Relaxed structures: NaSbO3/PbSn0.25Ti0.75O3 on SrTiO3(001)

Each layer is strained to the substrate's lattice, and an alloy is one ordered cell. In a superlattice, the layers' middles were held while the interfaces relaxed.

A superlattice of the two layers (Na11O72Pb13Sb11Sn3Ti10), relaxed in r2SCAN:
120
Lattice="5.524 0 0 0 5.524 0 0.0077 -0.0399 47.2385" pbc="T T T"
Ti 2.763 2.739 0.059
O 4.02 1.262 0.151
O 4.257 4.012 0.154
Na 5.51 2.629 1.844
Na 2.794 5.377 1.843
O 0.447 0.089 1.907
O 2.391 2.82 1.887
O 3.92 1.157 3.474
O 4.37 3.925 3.465
Sb 5.52 0 3.817
Sb 2.768 2.76 3.812
O 1.162 1.589 4.143
O 1.601 4.349 4.136
Na 2.717 0.183 5.715
O 3.251 2.644 5.723
Na 0.046 2.946 5.718
O 5.036 5.401 5.726
O 1.167 1.585 7.289
O 1.595 4.347 7.289
Sb 5.524 0 7.634
Sb 2.762 2.762 7.634
O 3.929 1.177 7.979
O 4.357 3.939 7.979
O 0.491 0.118 9.542
Na 5.479 2.575 9.542
O 2.271 2.88 9.542
Na 2.807 5.337 9.542
O 3.929 1.177 11.106
O 4.357 3.939 11.106
Sb 5.524 0 11.451
Sb 2.762 2.762 11.451
O 1.167 1.585 11.796
O 1.595 4.347 11.796
Na 2.717 0.187 13.359
O 3.253 2.644 13.359
Na 0.045 2.949 13.359
O 5.033 5.406 13.359
O 1.167 1.586 14.906
O 1.597 4.35 14.937
Sb 5.52 0.005 15.258
Sb 2.762 2.759 15.265
O 3.926 1.174 15.603
O 4.358 3.939 15.608
O 0.47 0.16 17.157
Na 5.489 2.59 17.169
O 2.286 2.836 17.17
Na 2.788 5.335 17.159
O 4.343 3.947 18.722
O 3.901 1.154 18.792
Sb 5.516 -0.004 19.054
Sb 2.757 2.763 19.088
O 1.595 4.368 19.28
O 1.132 1.611 19.414
O 3.089 2.79 21.012
O 5.231 5.384 20.986
Pb 2.746 0.094 21.174
Na 5.516 2.869 21.181
O 1.225 1.624 22.87
Sn 5.526 0.02 23.044
O 1.607 4.313 22.981
Ti 2.768 2.78 23.095
O 3.914 1.227 23.189
O 4.289 3.945 23.224
O 0.149 0.028 25.116
Pb 2.771 -0.016 25.12
O 2.624 2.742 25.06
Pb 0.006 2.762 25.085
O 4.203 1.43 27.008
O 4.089 4.185 26.99
Ti 0.012 -0.002 27.057
O 1.451 1.309 27.15
Ti 2.753 2.75 27.084
O 1.324 4.067 27.126
Pb 2.787 -0.014 29.028
O 5.437 -0.018 29.027
Pb 5.507 2.754 29.019
O 2.838 2.753 29.065
Sn 5.527 -0.015 31.087
O 3.866 1.156 31.121
O 1.174 1.645 31.064
Ti 2.765 2.747 31.087
O 4.356 3.848 31.111
O 1.663 4.337 31.054
O 2.72 2.755 33.119
Pb 2.758 -0.026 33.159
Pb 0.017 2.744 33.158
O 0.054 5.494 33.157
Ti 5.528 -0.021 35.125
O 1.47 1.276 35.147
O 4.231 1.444 35.092
Ti 2.766 2.741 35.125
O 4.062 4.205 35.103
O 1.302 4.037 35.158
Pb 2.775 -0.017 37.091
O 5.478 -0.013 37.093
O 2.813 2.726 37.132
Pb 5.515 2.737 37.092
O 1.167 1.638 39.132
O 1.671 4.337 39.125
Sn 5.53 -0.026 39.16
O 3.872 1.143 39.229
Ti 2.762 2.735 39.2
O 4.361 3.841 39.224
O 0.128 -0.033 41.248
Pb 0.043 2.724 41.233
O 2.66 2.747 41.184
Pb 2.753 5.472 41.23
O 4.193 1.385 43.122
O 4.116 4.158 43.124
Ti 5.52 5.484 43.18
O 1.416 1.317 43.309
Ti 2.794 2.72 43.269
O 1.35 4.085 43.313
Pb 2.753 -0.036 45.165
Pb 0.04 2.733 45.171
O 2.932 2.723 45.181
O 5.33 5.481 45.236
O 1.286 1.448 46.974
O 1.501 4.194 46.972
Sb 0.014 5.469 47.231
